Relaxed structures from a DFT study of the aqueous equilibrium [TiO(SO4)(H2O)4] + HSO4⁻ + H⁺ ⇌ [Ti(SO4)2(H2O)4] + H2O; ligand, in any protonation state: sulfate

They can include metastable forms and fragments. Learned potentials proposed many of the starting structures.

A dissolved species (8 H, 12 O, 2 S and 1 Ti atoms, singlet), relaxed in B3LYP-D4 in a continuum of water:
23
pbc="F F F"
Ti 0.021 -0.021 -0.04
O 0.48 0.88 -1.559
S -0.133 2.047 -2.488
O -1.402 1.482 -2.949
O -0.308 3.169 -1.565
O 0.841 2.269 -3.527
O 0.696 -1.704 -0.244
S 1.323 -2.86 0.689
O 2.506 -2.224 1.269
O 1.603 -3.964 -0.194
O 0.273 -3.118 1.675
O -1.778 -0.278 -0.96
O -0.989 -0.76 1.6
O -0.538 1.811 0.731
O 1.709 0.322 1.049
H -2.607 -0.393 -0.466
H -1.941 0.287 -1.76
H -1.187 -0.235 2.394
H -0.69 -1.667 1.876
H -0.556 2.538 0.053
H -1.289 1.926 1.339
H 2.229 -0.484 1.308
H 1.738 0.975 1.77

A dissolved species (8 H, 12 O, 2 S and 1 Ti atoms, singlet), relaxed in B3LYP-D4 in a continuum of water:
23
pbc="F F F"
Ti 1.004 -0.607 0.318
O -0.803 0.019 1.045
S -1.303 1.149 1.902
O -2.224 0.686 2.903
O -2.169 2.019 0.919
O -0.186 1.948 2.372
O 1.038 0.981 -0.901
S 0.279 1.756 -1.935
O -0.853 2.435 -1.327
O 1.144 2.591 -2.715
O -0.278 0.663 -2.925
O 1.909 0.23 1.603
O -0.47 -1.376 -1.204
O 2.249 -1.589 -0.493
O 0.461 -2.301 1.418
H -1.671 2.211 0.068
H -0.509 -0.171 -2.424
H 1.478 0.961 2.1
H -0.206 -2.212 -1.627
H -1.373 -1.515 -0.866
H 2.241 -2.349 -1.099
H 0.676 -3.183 1.071
H -0.434 -2.345 1.797

A dissolved species (8 H, 12 O, 2 S and 1 Ti atoms, singlet), relaxed in B3LYP-D4 in a continuum of water:
23
pbc="F F F"
Ti 0.074 0.24 0.2
O 0.566 -1.498 0.093
S 0.56 -2.839 -0.798
O 1.784 -3.522 -0.432
O -0.659 -3.531 -0.43
O 0.557 -2.339 -2.18
O -1.334 0.089 1.641
S -0.44 0.352 2.869
O 0.846 0.552 2.044
O -0.348 -0.819 3.704
O -0.822 1.569 3.539
O -0.541 2.22 -0.069
O 0.501 0.273 -1.877
O -1.778 -0.243 -0.72
O 1.985 1.057 -0.028
H 0.024 2.855 -0.541
H -1.463 2.415 -0.31
H -0.013 0.844 -2.471
H 0.502 -0.653 -2.247
H -2.562 -0.167 -0.15
H -2.02 0.102 -1.595
H 2.236 1.403 -0.901
H 2.346 1.641 0.661

A dissolved species with 12 outer waters (32 H, 24 O, 2 S and 1 Ti atoms, singlet), relaxed in B3LYP-D4 in a continuum of water:
59
pbc="F F F"
Ti 0.87 0.898 -0.763
O -1.158 1.279 -0.513
S -2.015 2.337 0.089
O -3.406 1.939 -0.024
O -1.78 3.612 -0.81
O -1.6 2.734 1.414
O 0.666 1.895 -2.528
S -0.277 2.022 -3.687
O -1.513 2.688 -3.267
O 0.362 2.632 -4.82
O -0.648 0.561 -4.082
O 1.412 2.248 0.172
O -0.041 -0.779 -2.049
O 2.47 0.092 -1.081
O 0.437 -0.422 0.765
H -1.714 3.349 -1.778
H -0.483 -0.088 -3.282
H 2.241 2.553 0.741
H 0.672 -1.423 -2.286
H -0.759 -1.335 -1.587
H 2.551 -0.797 -1.504
H 0.732 -1.372 0.622
H -0.536 -0.496 0.982
O 0.198 1.278 3.124
H -0.397 1.857 2.606
H 0.571 0.683 2.447
O -3.939 1.052 -2.711
H -3.893 1.321 -1.772
H -3.178 1.504 -3.118
O -1.811 -2.291 -0.916
H -2.604 -2.132 -1.491
H -2.029 -1.904 -0.042
O 2.36 2.725 4.019
H 1.563 2.196 3.768
H 2.83 2.184 4.672
O -2.13 -0.874 1.47
H -2.037 -0.87 2.459
H -2.836 -0.24 1.272
O -1.628 -0.569 4.115
H -0.933 0.099 3.904
H -1.159 -1.297 4.55
O 2.122 -2.393 -2.092
H 1.825 -2.852 -1.269
H 2.538 -3.051 -2.667
O 0.885 -2.974 0.239
H 1.073 -3.6 0.983
H -0.017 -3.17 -0.069
O 3.428 2.864 1.52
H 3.141 2.799 2.467
H 3.957 2.048 1.331
O 1.504 -4.628 2.303
H 1.588 -5.558 2.039
H 0.834 -4.633 3.005
O -3.861 -1.691 -2.598
H -3.68 -2.03 -3.487
H -3.857 -0.705 -2.692
O 4.6 0.56 0.626
H 4.631 -0.171 1.261
H 3.857 0.337 0.016

A dissolved species with 12 outer waters (32 H, 24 O, 2 S and 1 Ti atoms, singlet), relaxed in B3LYP-D4 in a continuum of water:
59
pbc="F F F"
Ti -0.315 0.111 0.357
O -2.218 0.852 0.718
S -2.983 2.112 0.923
O -4.059 1.898 1.871
O -3.727 2.364 -0.448
O -2.117 3.237 1.188
O -0.217 1.549 -1.072
S -0.674 1.883 -2.456
O -1.962 2.56 -2.408
O 0.339 2.56 -3.213
O -0.882 0.484 -3.149
O 0.45 1.089 1.639
O -1.526 -1.002 -1.147
O 1.085 -0.783 -0.3
O -0.842 -1.386 1.65
H -3.072 2.452 -1.203
H -1.239 -0.188 -2.462
H 1.171 0.739 2.248
H -1.206 -1.93 -1.336
H -2.522 -1.071 -0.99
H 1.359 -0.856 -1.265
H -0.371 -2.238 1.454
H -0.667 -1.176 2.622
O 0.724 -3.369 0.739
H 1.307 -3.957 1.243
H 1.278 -2.632 0.412
O -0.626 -3.487 -1.62
H -1.323 -4.154 -1.719
H -0.188 -3.675 -0.756
O 2.309 0.176 3.28
H 2.996 0.882 3.137
H 2.694 -0.632 2.905
O 2.529 2.643 0.326
H 2.83 2.109 -0.45
H 1.76 2.158 0.685
O 1.787 -0.826 -2.844
H 1.004 -0.446 -3.279
H 1.785 -1.785 -3.106
O -0.274 -0.757 4.136
H -0.223 -1.514 4.74
H 0.64 -0.414 4.073
O 3.442 1.278 -1.894
H 2.931 0.515 -2.239
H 4.339 0.937 -1.76
O 3.982 2.201 2.632
H 3.57 2.4 1.754
H 4.894 1.938 2.433
O 1.223 4.886 -0.696
H 1.709 4.113 -0.326
H 1.444 5.619 -0.103
O -4.861 -0.823 1.808
H -4.626 0.12 1.937
H -4.273 -1.307 2.408
O -4.113 -1.207 -0.802
H -4.447 -2.072 -1.084
H -4.387 -1.115 0.146
O 1.474 -3.447 -3.427
H 0.718 -3.569 -2.804
H 2.165 -4.047 -3.107

A dissolved species with 12 outer waters (32 H, 24 O, 2 S and 1 Ti atoms, singlet), relaxed in B3LYP-D4 in a continuum of water:
59
pbc="F F F"
Ti -0.236 0.397 1.397
O -0.58 -1.416 1.122
S -0.277 -2.722 0.318
O 0.856 -3.359 0.968
O -1.497 -3.511 0.363
O 0.045 -2.26 -1.053
O -1.722 0.832 2.727
S -1.018 0.437 4.032
O 0.29 0.013 3.377
O -1.689 -0.665 4.678
O -0.822 1.598 4.883
O 0.253 2.379 1.39
O 0.422 0.371 -0.586
O -1.918 0.966 0.337
O 1.793 0.18 1.491
H 0.985 2.698 0.741
H -0.487 3.005 1.326
H 0.345 1.117 -1.243
H 0.228 -0.478 -1.038
H -2.795 0.555 0.62
H -1.949 1.028 -0.656
H 2.347 0.368 0.685
H 2.295 0.53 2.294
O -4.166 -0.25 0.896
H -4.108 -1.015 0.262
H -4.954 0.249 0.63
O 2.689 -1.592 -1.957
H 2.874 -1.848 -2.874
H 1.78 -1.902 -1.767
O -2.075 -1.471 -2.772
H -1.296 -1.805 -2.283
H -2.046 -1.887 -3.667
O 0.175 2.315 -2.385
H 0.642 2.105 -3.209
H -0.766 2.052 -2.537
O -2.098 -2.596 -5.276
H -1.343 -2.334 -5.826
H -2.055 -3.565 -5.25
O -3.816 -2.344 -0.781
H -3.115 -2.839 -0.31
H -3.342 -2.011 -1.578
O -2.25 1.157 -2.32
H -2.216 0.2 -2.595
H -3.136 1.479 -2.546
O 3.611 -2.779 0.466
H 3.491 -2.381 -0.419
H 2.693 -2.983 0.732
O 3.384 0.702 -0.606
H 4.322 0.602 -0.382
H 3.166 -0.058 -1.199
O 1.995 3.119 -0.34
H 2.566 2.328 -0.474
H 1.403 3.108 -1.119
O 3.135 1.164 3.515
H 2.583 1.913 3.861
H 3.961 1.572 3.213
O 1.492 3.148 4.438
H 0.655 2.663 4.602
H 1.294 3.721 3.681

A dissolved species with 12 outer waters (32 H, 24 O, 2 S and 1 Ti atoms, singlet), relaxed in B3LYP-D4 in a continuum of water:
59
pbc="F F F"
Ti -0.219 -0.383 -0.141
O 0.258 -2.182 -0.204
S 0.774 -3.435 -0.996
O 2.163 -3.63 -0.611
O -0.094 -4.536 -0.611
O 0.629 -3.06 -2.417
O -1.729 -0.64 1.204
S -0.96 -0.388 2.501
O 0.397 -0.166 1.837
O -0.961 -1.539 3.365
O -1.432 0.839 3.13
O -0.571 1.547 -0.385
O 0.416 -0.391 -2.237
O -1.936 -0.621 -1.246
O 1.761 0.202 -0.139
H 0.161 2.212 -0.654
H -1.464 1.918 -0.7
H -0.296 -0.046 -2.802
H 0.567 -1.327 -2.532
H -2.816 -0.389 -0.843
H -2.047 -1.354 -1.923
H 2.118 0.406 -1.017
H 2.023 0.979 0.478
O -4.153 1.307 2.277
H -4.38 2.25 2.273
H -3.232 1.271 2.605
O 2.407 2.232 1.3
H 3.08 1.968 1.978
H 1.613 2.535 1.809
O 0.17 3.141 2.614
H -0.436 2.392 2.785
H -0.311 3.71 1.995
O 4.09 1.261 3.207
H 5.025 1.194 2.964
H 3.729 0.34 3.121
O -4.218 0.363 -0.274
H -5.111 0.071 -0.511
H -4.248 0.64 0.68
O 2.906 -1.165 2.829
H 2.026 -0.867 2.526
H 3.345 -1.494 2.007
O -2.105 -2.602 -2.969
H -1.165 -2.879 -3.012
H -2.367 -2.387 -3.877
O 2.145 1.803 -3.299
H 3.089 1.582 -3.335
H 1.694 0.951 -3.156
O 4.13 -2.017 0.505
H 3.428 -2.535 0.056
H 4.237 -1.224 -0.042
O -2.927 -4.057 -0.615
H -1.987 -4.289 -0.484
H -2.906 -3.576 -1.462
O 1.269 3.2 -1.095
H 1.669 2.752 -1.881
H 1.915 3.077 -0.371
O -2.832 2.547 -1.144
H -2.857 2.67 -2.105
H -3.471 1.818 -0.955
